Relaxed structures from a DFT study of these cases:
- Ti vacancy in Al3Ti (I4/mmm)
- interstitial Al in Al3Ti (I4/mmm)
- interstitial Ti in Al3Ti (I4/mmm)
- Al on Ti's site in Al3Ti (I4/mmm)
- Al vacancy in Al3Ti (I4/mmm)
- Ti on Al's site in Al3Ti (I4/mmm)

They can include metastable forms and reference structures, such as a clean host or a free molecule. Learned potentials proposed many of the starting structures, and made any amorphous part.

A periodic cell (Al191Ti64), relaxed in r2SCAN:
255
Lattice="0 0 17.1116 0 15.3065 8.5558 -15.3065 0 8.5558" pbc="T T T"
Al 0.001 1.915 2.138
Al -7.653 0 4.277
Ti -5.74 1.914 4.279
Ti -1.913 1.912 4.276
Al -3.826 3.826 4.277
Al 0 3.826 4.277
Ti -1.913 5.74 4.278
Al 0 7.654 4.279
Al -9.567 -0.001 6.416
Al -5.738 0 6.416
Al -1.913 -0.001 6.413
Al -7.653 1.912 6.417
Al -3.826 1.912 6.416
Al 0 1.912 6.416
Al -5.738 3.826 6.417
Al -1.913 3.826 6.417
Al -3.825 5.741 6.416
Al -0.001 5.741 6.416
Al -1.913 7.654 6.415
Al 0.001 9.564 6.418
Ti -15.293 0.013 8.556
Ti -7.655 -0.001 8.556
Ti -3.825 -0.001 8.556
Ti -0.001 -0.001 8.556
Al -13.384 1.923 8.556
Al -9.568 1.911 8.556
Al -5.739 1.913 8.556
Al -1.913 1.913 8.556
Ti -11.476 3.83 8.556
Ti -7.653 3.827 8.556
Ti -3.826 3.828 8.556
Ti -0.001 3.828 8.556
Al -9.567 5.74 8.556
Al -5.738 5.741 8.556
Al -1.913 5.743 8.556
Ti -7.657 7.65 8.556
Ti -3.822 7.665 8.556
Ti -0.005 7.665 8.556
Al -5.749 9.557 8.556
Al -1.913 9.597 8.556
Ti -3.84 11.467 8.556
Al -13.391 0.001 10.694
Al -9.567 -0.001 10.695
Al -5.738 0 10.696
Al -1.913 -0.001 10.699
Al -11.479 1.913 10.696
Al -7.653 1.912 10.694
Al -3.826 1.912 10.696
Al 0 1.912 10.696
Al -13.393 3.827 10.696
Al -9.567 3.826 10.695
Al -5.738 3.826 10.694
Al -1.913 3.826 10.695
Al -11.48 5.74 10.695
Al -7.653 5.74 10.695
Al -3.825 5.741 10.695
Al -0.001 5.741 10.695
Al -9.567 7.654 10.695
Al -5.74 7.653 10.696
Al -1.913 7.654 10.696
Al -7.654 9.566 10.696
Al -3.827 9.564 10.694
Al 0.001 9.564 10.694
Al -5.742 11.479 10.694
Al -1.913 11.489 10.672
Al -3.818 13.393 10.672
Al -0.009 13.393 10.672
Al -1.913 15.298 10.672
Al -11.48 0 12.833
Al -7.653 0 12.835
Ti -13.393 1.914 12.835
Ti -9.567 1.912 12.834
Ti -5.74 1.914 12.832
Ti -1.913 1.912 12.835
Al -11.479 3.827 12.835
Al -7.654 3.827 12.832
Al -3.826 3.826 12.835
Al 0 3.826 12.835
Ti -13.394 5.74 12.834
Ti -9.567 5.74 12.834
Ti -5.739 5.74 12.834
Ti -1.913 5.74 12.834
Al -11.479 7.653 12.832
Al -7.654 7.653 12.835
Al -3.826 7.654 12.833
Al 0 7.654 12.833
Ti -13.393 9.566 12.832
Ti -9.567 9.568 12.834
Ti -5.74 9.566 12.835
Ti -1.913 9.568 12.832
Al -11.48 11.48 12.835
Al -7.653 11.48 12.833
Al -3.824 11.483 12.817
Al -0.003 11.483 12.817
Ti -9.567 13.393 12.834
Ti -5.739 13.393 12.832
Ti -1.913 13.393 12.825
Al -3.824 15.304 12.817
Al -0.003 15.304 12.817
Al -13.395 0 14.972
Al -9.566 -0.001 14.972
Al -5.742 0.001 14.974
Al -11.48 1.912 14.973
Al -7.654 1.913 14.972
Al -3.827 1.915 14.974
Al 0.001 1.915 14.974
Al -13.395 3.826 14.973
Al -9.567 3.826 14.973
Al -5.74 3.827 14.972
Al -1.913 3.826 14.971
Al -11.48 5.74 14.973
Al -7.653 5.74 14.973
Al -3.825 5.739 14.972
Al -0.001 5.739 14.972
Al -13.393 7.653 14.972
Al -9.567 7.654 14.973
Al -5.738 7.653 14.973
Al -1.913 7.654 14.972
Al -11.479 9.566 14.972
Al -7.653 9.568 14.973
Al -3.826 9.568 14.972
Al 0 9.568 14.972
Al -13.391 11.479 14.974
Al -9.567 11.481 14.972
Al -5.738 11.48 14.972
Al -1.913 11.481 14.969
Al -11.481 13.393 14.971
Al -7.652 13.393 14.972
Al -3.825 13.393 14.969
Al -0.001 13.393 14.969
Ti -11.479 -0.001 17.112
Ti -3.84 0.013 17.112
Al -13.394 1.913 17.112
Al -9.565 1.911 17.112
Al -5.749 1.923 17.112
Al -1.913 1.883 17.112
Ti -11.48 3.827 17.112
Ti -7.657 3.83 17.112
Ti -3.822 3.815 17.112
Ti -0.005 3.815 17.112
Al -13.395 5.741 17.112
Al -9.567 5.74 17.112
Al -5.738 5.738 17.112
Al -1.913 5.736 17.112
Ti -11.476 7.65 17.112
Ti -7.653 7.653 17.112
Ti -3.826 7.652 17.112
Ti -0.001 7.652 17.112
Al -13.384 9.557 17.112
Al -9.568 9.568 17.112
Al -5.739 9.567 17.112
Al -1.913 9.567 17.112
Ti -15.293 11.467 17.112
Ti -11.492 11.485 17.112
Ti -7.655 11.481 17.112
Ti -3.825 11.481 17.112
Ti -0.001 11.481 17.112
Al -13.424 13.393 17.112
Al -9.57 13.393 17.112
Al -5.74 13.393 17.112
Al -1.913 13.393 17.112
Ti -11.492 15.302 17.112
Al -5.742 0.001 19.25
Al -3.827 1.915 19.25
Al -13.391 11.479 19.25
Al -13.395 0 19.252
Al -9.566 -0.001 19.251
Al -11.48 1.912 19.25
Al -7.654 1.913 19.252
Al -13.395 3.826 19.25
Al -9.567 3.826 19.251
Al -5.74 3.827 19.252
Al -1.913 3.826 19.252
Al -11.48 5.74 19.251
Al -7.653 5.74 19.251
Al -3.825 5.739 19.251
Al -0.001 5.739 19.251
Al -13.393 7.653 19.252
Al -9.567 7.654 19.251
Al -5.738 7.653 19.25
Al -1.913 7.654 19.251
Al -11.479 9.566 19.252
Al -7.653 9.568 19.25
Al -3.826 9.568 19.252
Al 0 9.568 19.252
Al -9.567 11.481 19.251
Al -5.738 11.48 19.252
Al -1.913 11.481 19.255
Al -11.481 13.393 19.252
Al -7.652 13.393 19.251
Al -3.825 13.393 19.255
Al -0.001 13.393 19.255
Al -11.48 0 21.391
Ti -13.393 1.914 21.388
Ti -9.567 1.912 21.39
Al -11.479 3.827 21.388
Al -7.654 3.827 21.391
Ti -13.394 5.74 21.39
Ti -9.567 5.74 21.39
Ti -5.739 5.74 21.39
Al -11.479 7.653 21.391
Al -7.654 7.653 21.388
Al -3.826 7.654 21.391
Ti -13.393 9.566 21.391
Ti -9.567 9.568 21.39
Ti -5.74 9.566 21.388
Ti -1.913 9.568 21.391
Al -11.48 11.48 21.388
Al -7.653 11.48 21.391
Al -3.824 11.483 21.406
Al -0.003 11.483 21.406
Ti -13.394 13.393 21.388
Ti -9.567 13.393 21.39
Ti -5.739 13.393 21.391
Ti -1.913 13.393 21.398
Al -3.824 15.304 21.406
Al -0.003 15.304 21.406
Al -13.391 0.001 23.529
Al -11.479 1.913 23.528
Al -13.393 3.827 23.528
Al -9.567 3.826 23.528
Al -11.48 5.74 23.528
Al -7.653 5.74 23.528
Al -13.395 7.653 23.529
Al -9.567 7.654 23.528
Al -5.74 7.653 23.528
Al -11.48 9.568 23.529
Al -7.654 9.566 23.528
Al -3.827 9.564 23.529
Al -13.395 11.48 23.527
Al -9.566 11.481 23.528
Al -5.742 11.479 23.529
Al -11.481 13.393 23.528
Al -7.652 13.393 23.527
Al -1.913 11.489 23.551
Al -3.818 13.393 23.551
Al -0.009 13.393 23.551
Al -1.913 15.298 23.551
Al -13.395 5.738 25.667
Ti -11.48 7.653 25.667
Al -13.394 9.567 25.667
Al -9.565 9.568 25.667
Ti -11.479 11.481 25.667
Ti -7.641 11.485 25.667
Al -13.393 13.393 25.667
Al -9.563 13.393 25.667
Al -5.709 13.393 25.667
Ti -7.641 15.302 25.667
Al -13.395 7.653 27.806
Al -11.48 9.568 27.806
Al -13.395 11.48 27.808
Al -9.566 11.481 27.807
Al -11.481 13.393 27.807
Al -7.652 13.393 27.808
Ti -13.394 13.393 29.947

A periodic cell (Al191Ti64), relaxed in r2SCAN:
255
Lattice="0 0 17.1116 0 15.3065 8.5558 -15.3065 0 8.5558" pbc="T T T"
Al -0.001 1.912 2.139
Al -7.654 -0.001 4.278
Al -3.826 -0.001 4.275
Al -0.001 -0.001 4.275
Ti -5.74 1.912 4.277
Ti -1.913 1.912 4.276
Al -3.826 3.826 4.278
Al 0 3.826 4.278
Al 0.001 7.653 4.28
Al -9.567 0 6.418
Al -5.739 -0.001 6.417
Al -1.913 0 6.415
Al -7.653 1.913 6.417
Al -3.826 1.913 6.415
Al -0.001 1.913 6.415
Al -5.739 3.827 6.415
Al -1.913 3.827 6.415
Al -3.826 5.742 6.415
Al -0.001 5.742 6.415
Al -1.913 7.665 6.41
Al -0.029 9.595 6.417
Al -1.913 9.58 8.513
Ti -11.477 0 8.557
Ti -7.652 0 8.556
Ti -3.826 0 8.555
Ti -0.001 0 8.555
Al -9.566 1.914 8.556
Al -5.739 1.914 8.556
Al -1.913 1.915 8.555
Ti -11.482 3.824 8.555
Ti -7.651 3.829 8.555
Ti -3.826 3.83 8.554
Ti 0 3.83 8.554
Al -9.567 5.739 8.556
Al -5.739 5.744 8.552
Al -1.913 5.743 8.554
Ti -7.656 7.653 8.557
Ti -3.824 7.655 8.555
Ti -0.002 7.655 8.555
Al -5.74 9.565 8.554
Ti -0.002 15.305 8.555
Al -13.393 -0.001 10.694
Al -9.563 0 10.695
Al -5.739 0 10.695
Al -1.913 0.011 10.687
Al -11.479 1.912 10.695
Al -7.652 1.914 10.695
Al -3.828 1.917 10.694
Al -13.393 3.824 10.694
Al -9.567 3.827 10.695
Al -5.74 3.83 10.694
Al -1.913 3.828 10.693
Al -11.481 5.739 10.695
Al -7.654 5.741 10.695
Al -3.826 5.742 10.695
Al -0.001 5.742 10.695
Al -9.57 7.653 10.695
Al -5.74 7.654 10.694
Al -1.913 7.659 10.688
Al -7.657 9.565 10.696
Al -3.829 9.571 10.689
Al -5.751 11.48 10.702
Al -1.913 11.48 10.689
Al -3.829 13.389 10.689
Al -1.913 15.301 10.688
Al -11.479 -0.001 12.834
Al -7.65 -0.001 12.837
Al -3.828 0 12.836
Al 0.001 0 12.836
Ti -13.393 1.912 12.833
Ti -9.564 1.911 12.834
Ti -5.74 1.916 12.833
Ti -1.913 1.912 12.831
Al -11.479 3.826 12.834
Al -7.654 3.827 12.834
Al -3.826 3.827 12.833
Al 0 3.827 12.833
Ti -13.393 5.737 12.833
Ti -9.569 5.742 12.834
Ti -5.74 5.741 12.833
Ti -1.913 5.741 12.832
Al -11.483 7.654 12.837
Al -7.654 7.654 12.834
Al -3.826 7.655 12.831
Al -0.001 7.655 12.831
Ti -9.569 9.567 12.836
Ti -5.74 9.567 12.834
Ti -1.913 9.568 12.83
Al -11.483 11.48 12.836
Al -7.655 11.48 12.835
Al -3.826 11.48 12.833
Al 0 11.48 12.833
Ti -9.569 13.393 12.836
Ti -5.74 13.392 12.834
Ti -1.913 13.391 12.83
Al -13.394 -0.001 14.973
Al -9.566 0 14.974
Al -11.48 1.913 14.973
Al -7.648 1.909 14.973
Al -3.826 1.911 14.971
Al -0.001 1.911 14.971
Al -13.394 3.827 14.971
Al -9.567 3.827 14.973
Al -5.739 3.826 14.971
Al -1.913 3.826 14.97
Al -11.485 5.745 14.973
Al -7.653 5.74 14.973
Al -3.826 5.74 14.971
Al -0.001 5.74 14.971
Al -13.408 7.668 14.973
Al -9.567 7.654 14.974
Al -5.739 7.654 14.973
Al -1.913 7.653 14.971
Al -11.482 9.567 14.975
Al -7.653 9.567 14.974
Al -3.826 9.567 14.973
Al -0.001 9.567 14.973
Al -13.405 11.48 14.98
Al -9.567 11.48 14.975
Al -5.74 11.48 14.974
Al -1.913 11.48 14.973
Al -11.482 13.393 14.975
Al -7.653 13.392 14.974
Al -3.826 13.392 14.973
Al -0.001 13.392 14.973
Ti -11.481 0 17.112
Ti -7.656 0 17.113
Al -13.394 1.914 17.111
Al -9.567 1.914 17.111
Al -5.739 1.91 17.108
Al -1.913 1.91 17.11
Ti -11.482 3.829 17.111
Ti -7.651 3.824 17.111
Ti -3.826 3.824 17.11
Ti 0 3.824 17.11
Al -13.394 5.744 17.108
Al -9.566 5.739 17.111
Al -5.739 5.739 17.111
Al -1.913 5.738 17.11
Ti -11.477 7.653 17.113
Ti -7.652 7.653 17.112
Ti -3.826 7.654 17.111
Ti -0.001 7.654 17.111
Al -13.393 9.565 17.11
Al -9.566 9.567 17.112
Al -5.739 9.567 17.115
Al -1.913 9.567 17.112
Ti -15.293 11.48 17.11
Ti -11.481 11.48 17.114
Ti -7.652 11.48 17.113
Ti -3.825 11.48 17.115
Ti -0.002 11.48 17.115
Al -13.393 13.395 17.11
Al -9.566 13.393 17.112
Al -5.739 13.392 17.115
Al -1.913 13.393 17.112
Al -15.305 1.917 19.249
Al -13.393 3.83 19.25
Al -5.74 3.824 19.25
Al -1.913 3.825 19.249
Al -3.828 5.736 19.249
Al -1.913 7.642 19.243
Al -15.304 9.571 19.245
Al -15.304 13.389 19.245
Al -13.394 0 19.251
Al -9.57 0 19.251
Al -5.74 -0.001 19.25
Al -11.481 1.914 19.251
Al -7.654 1.912 19.25
Al -3.826 1.912 19.25
Al -9.567 3.827 19.251
Al -11.479 5.741 19.25
Al -7.652 5.739 19.251
Al -13.393 7.654 19.25
Al -9.563 7.653 19.251
Al -5.739 7.653 19.251
Al -11.476 9.565 19.252
Al -7.652 9.567 19.251
Al -3.822 9.564 19.256
Al -0.005 9.564 19.256
Al -13.382 11.48 19.258
Al -9.565 11.48 19.252
Al -5.735 11.48 19.258
Al -1.913 11.48 19.256
Al -11.476 13.395 19.252
Al -7.652 13.392 19.251
Al -3.822 13.396 19.256
Al -0.005 13.396 19.256
Al -11.483 -0.001 21.393
Ti -13.393 1.916 21.388
Ti -9.569 1.911 21.39
Al -11.479 3.827 21.39
Al -7.654 3.826 21.39
Ti -13.393 5.741 21.389
Ti -9.564 5.742 21.39
Ti -5.74 5.737 21.388
Ti -1.913 5.741 21.387
Al -11.479 7.654 21.39
Al -7.65 7.654 21.393
Al -3.828 7.653 21.392
Ti -13.393 9.567 21.39
Ti -9.564 9.567 21.391
Ti -5.738 9.569 21.39
Ti -1.913 9.553 21.391
Al -11.478 11.48 21.391
Al -7.65 11.48 21.392
Al -3.813 11.48 21.433
Al -0.013 11.48 21.433
Ti -13.393 13.392 21.39
Ti -9.564 13.393 21.391
Ti -5.738 13.391 21.39
Ti -1.913 13.406 21.391
Al -11.485 1.909 23.528
Al -13.394 3.826 23.527
Al -9.567 3.827 23.528
Al -11.48 5.74 23.528
Al -7.648 5.745 23.528
Al -13.394 7.654 23.528
Al -9.566 7.654 23.53
Al -5.725 7.668 23.528
Al -11.48 9.567 23.53
Al -7.651 9.567 23.531
Al -3.798 9.595 23.528
Al -13.393 11.48 23.53
Al -9.566 11.48 23.531
Al -5.728 11.48 23.536
Al -11.48 13.392 23.53
Al -7.651 13.393 23.531
Al -3.798 13.365 23.528
Al -0.029 13.365 23.528
Al -5.725 15.291 23.528
Al -1.913 15.294 23.521
Al -1.913 13.38 25.624
Al -13.394 1.91 25.664
Al -13.394 5.739 25.667
Ti -11.481 7.653 25.668
Al -13.394 9.567 25.671
Al -9.567 9.567 25.668
Ti -11.481 11.48 25.669
Ti -7.652 11.48 25.67
Ti -3.84 11.48 25.666
Al -13.394 13.392 25.671
Al -9.567 13.393 25.668
Al -5.74 13.395 25.665
Ti -3.824 15.305 25.667
Al -15.305 5.736 27.805
Al -13.394 7.653 27.807
Al -11.482 9.567 27.807
Al -13.398 11.48 27.814
Al -9.568 11.48 27.808
Al -11.482 13.392 27.807
Al -7.657 13.395 27.808
Ti -13.395 9.569 29.946
Ti -13.395 13.391 29.946
Al -13.408 15.291 32.084

A periodic cell (Al191Ti65), relaxed in r2SCAN:
256
Lattice="0 0 17.1116 0 15.3065 8.5558 -15.3065 0 8.5558" pbc="T T T"
Al -1.913 0.015 2.11
Al -7.652 -0.001 4.278
Al -3.827 0.001 4.266
Al 0.001 0.001 4.266
Ti -1.913 1.907 4.267
Al -3.825 3.826 4.278
Al -0.001 3.826 4.278
Ti -1.913 5.74 4.278
Al -0.001 7.654 4.278
Al -9.564 0 6.416
Al -5.738 -0.001 6.414
Al -7.652 1.912 6.417
Al -3.826 1.911 6.414
Al -0.001 1.911 6.414
Al -5.739 3.826 6.417
Al -1.913 3.825 6.415
Al -3.827 5.738 6.416
Al 0 5.738 6.416
Al -1.913 7.646 6.414
Ti -15.261 0.046 8.556
Ti -11.478 0.002 8.556
Ti -7.652 -0.001 8.556
Al -13.375 1.932 8.556
Al -9.564 1.914 8.556
Al -5.738 1.911 8.556
Al -1.913 1.911 8.556
Ti -11.473 3.833 8.556
Ti -7.653 3.826 8.556
Ti -3.825 3.825 8.556
Ti -0.001 3.825 8.556
Al -9.567 5.74 8.556
Al -5.741 5.737 8.556
Al -1.913 5.739 8.556
Ti -7.66 7.647 8.556
Ti -3.828 7.652 8.556
Al -5.758 9.548 8.556
Al -1.913 9.56 8.556
Ti -3.872 11.434 8.556
Ti -1.913 13.393 8.556
Al -13.379 0.007 10.696
Al -9.564 0 10.696
Al -5.738 -0.001 10.698
Al -15.299 1.927 10.696
Al -11.473 1.919 10.697
Al -7.652 1.912 10.695
Al -3.826 1.911 10.698
Al -0.001 1.911 10.698
Al -13.387 3.833 10.697
Al -9.565 3.828 10.695
Al -5.739 3.826 10.695
Al -1.913 3.825 10.696
Al -11.479 5.742 10.695
Al -7.654 5.738 10.695
Al -3.827 5.738 10.696
Al 0 5.738 10.696
Al -5.746 7.647 10.697
Al -1.913 7.646 10.697
Al -9.568 7.652 10.695
Al -7.66 9.561 10.697
Al -3.834 9.553 10.696
Al -5.754 11.473 10.696
Al -1.913 11.464 10.666
Al -3.842 13.393 10.666
Al -11.481 -0.001 12.834
Al -7.652 -0.001 12.834
Al -3.827 0.001 12.846
Al 0.001 0.001 12.846
Ti -13.391 1.916 12.834
Ti -9.567 1.913 12.834
Ti -5.742 1.916 12.833
Ti -1.913 1.907 12.845
Al -11.479 3.827 12.836
Al -7.654 3.827 12.831
Al -3.825 3.826 12.834
Al -0.001 3.826 12.834
Ti -13.393 5.74 12.834
Ti -9.567 5.74 12.834
Ti -5.74 5.74 12.834
Ti -1.913 5.74 12.834
Al -11.479 7.652 12.831
Al -7.654 7.652 12.836
Al -3.825 7.654 12.834
Al -0.001 7.654 12.834
Ti -13.391 9.564 12.833
Ti -9.567 9.567 12.834
Ti -5.742 9.564 12.834
Ti -1.913 9.573 12.823
Al -11.481 11.481 12.834
Al -7.652 11.481 12.834
Al -3.827 11.479 12.822
Al 0.001 11.479 12.822
Ti -9.567 13.393 12.834
Ti -5.734 13.393 12.823
Ti -1.913 13.393 12.803
Al -13.395 -0.001 14.969
Al -9.569 0 14.972
Al -5.754 0.007 14.972
Al -1.913 0.015 15.001
Al -11.481 1.912 14.972
Al -7.66 1.919 14.971
Al -3.834 1.927 14.972
Al -13.394 3.826 14.972
Al -9.568 3.828 14.972
Al -5.746 3.833 14.971
Al -1.913 3.834 14.97
Al -11.479 5.738 14.972
Al -7.654 5.742 14.972
Al -3.827 5.742 14.972
Al 0 5.742 14.972
Al -13.387 7.647 14.971
Al -9.565 7.652 14.972
Al -5.739 7.654 14.972
Al -1.913 7.655 14.971
Al -15.299 9.553 14.972
Al -11.473 9.561 14.971
Al -7.652 9.567 14.972
Al -3.826 9.569 14.969
Al -0.001 9.569 14.969
Al -13.379 11.473 14.972
Al -9.564 11.479 14.972
Al -5.738 11.481 14.969
Al -1.913 11.481 14.965
Al -11.473 13.393 14.97
Al -7.652 13.393 14.971
Al -3.825 13.393 14.965
Al -0.002 13.393 14.965
Al -1.913 15.305 14.965
Ti -11.481 -0.001 17.112
Ti -7.655 0.002 17.112
Ti -3.872 0.046 17.112
Al -13.395 1.911 17.112
Al -9.569 1.914 17.112
Al -5.758 1.932 17.112
Al -1.913 1.92 17.112
Ti -11.481 3.826 17.112
Ti -7.66 3.833 17.112
Ti -3.828 3.828 17.112
Al -13.392 5.737 17.112
Al -9.567 5.74 17.112
Al -5.741 5.743 17.112
Al -1.913 5.741 17.112
Ti -11.473 7.647 17.112
Ti -15.305 7.652 17.112
Ti -7.653 7.654 17.112
Ti -3.825 7.655 17.112
Ti -0.001 7.655 17.112
Al -13.375 9.548 17.112
Al -9.564 9.565 17.112
Al -5.738 9.568 17.112
Al -1.913 9.569 17.112
Ti -15.261 11.434 17.112
Ti -11.478 11.478 17.112
Ti -7.652 11.481 17.112
Ti -3.825 11.481 17.112
Ti -0.002 11.481 17.112
Al -13.387 13.393 17.112
Al -9.565 13.393 17.112
Al -5.738 13.393 17.112
Al -1.913 13.393 17.112
Ti -3.825 15.305 17.112
Ti -0.002 15.305 17.112
Al -15.291 13.393 19.222
Al -13.395 -0.001 19.254
Al -9.569 0 19.251
Al -5.754 0.007 19.252
Al -11.481 1.912 19.251
Al -7.66 1.919 19.253
Al -3.834 1.927 19.252
Al -13.394 3.826 19.251
Al -9.568 3.828 19.251
Al -5.746 3.833 19.253
Al -1.913 3.834 19.253
Al -11.479 5.738 19.251
Al -7.654 5.742 19.251
Al -3.827 5.742 19.251
Al 0 5.742 19.251
Al -13.387 7.647 19.253
Al -9.565 7.652 19.251
Al -5.739 7.654 19.251
Al -1.913 7.655 19.252
Al -15.299 9.553 19.252
Al -11.473 9.561 19.253
Al -7.652 9.567 19.251
Al -3.826 9.569 19.254
Al -0.001 9.569 19.254
Al -13.379 11.473 19.252
Al -9.564 11.479 19.251
Al -5.738 11.481 19.254
Al -1.913 11.481 19.258
Al -11.473 13.393 19.253
Al -7.652 13.393 19.252
Al -3.825 13.393 19.258
Al -0.002 13.393 19.258
Al -1.913 15.305 19.258
Al -11.481 -0.001 21.39
Ti -13.391 1.916 21.389
Ti -9.567 1.913 21.39
Ti -5.742 1.916 21.39
Al -11.479 3.827 21.387
Al -7.654 3.827 21.392
Ti -13.393 5.74 21.39
Ti -9.567 5.74 21.39
Ti -5.74 5.74 21.39
Al -11.479 7.652 21.392
Al -7.654 7.652 21.387
Al -3.825 7.654 21.39
Ti -13.391 9.564 21.39
Ti -9.567 9.567 21.39
Ti -5.742 9.564 21.389
Ti -1.913 9.573 21.401
Al -11.481 11.481 21.39
Al -7.652 11.481 21.39
Al -3.827 11.479 21.402
Al 0.001 11.479 21.402
Ti -13.399 13.393 21.378
Ti -9.567 13.393 21.39
Ti -5.734 13.393 21.401
Ti -1.913 13.393 21.421
Al -13.379 0.007 23.527
Al -15.299 1.927 23.527
Al -11.473 1.919 23.527
Al -13.387 3.833 23.527
Al -9.565 3.828 23.528
Al -11.479 5.742 23.528
Al -7.654 5.738 23.528
Al -5.746 7.647 23.527
Al -13.394 7.654 23.528
Al -9.568 7.652 23.528
Al -11.481 9.567 23.528
Al -7.66 9.561 23.527
Al -3.834 9.553 23.527
Al -13.395 11.481 23.525
Al -9.569 11.479 23.528
Al -5.754 11.473 23.527
Al -11.481 13.393 23.527
Al -7.66 13.393 23.526
Al -1.913 11.464 23.557
Al -3.842 13.393 23.557
Ti -15.305 3.828 25.667
Al -13.392 5.743 25.667
Ti -11.481 7.654 25.667
Al -13.395 9.568 25.667
Al -9.569 9.565 25.667
Ti -11.481 11.481 25.667
Ti -7.655 11.478 25.667
Al -13.395 13.393 25.667
Al -9.568 13.393 25.667
Al -5.746 13.393 25.667
Al -13.394 7.654 27.807
Al -11.481 9.567 27.807
Al -13.395 11.481 27.81
Al -9.569 11.479 27.807
Al -11.481 13.393 27.808
Al -7.66 13.393 27.809
Ti -13.399 13.393 29.957
Al -15.291 13.393 32.113
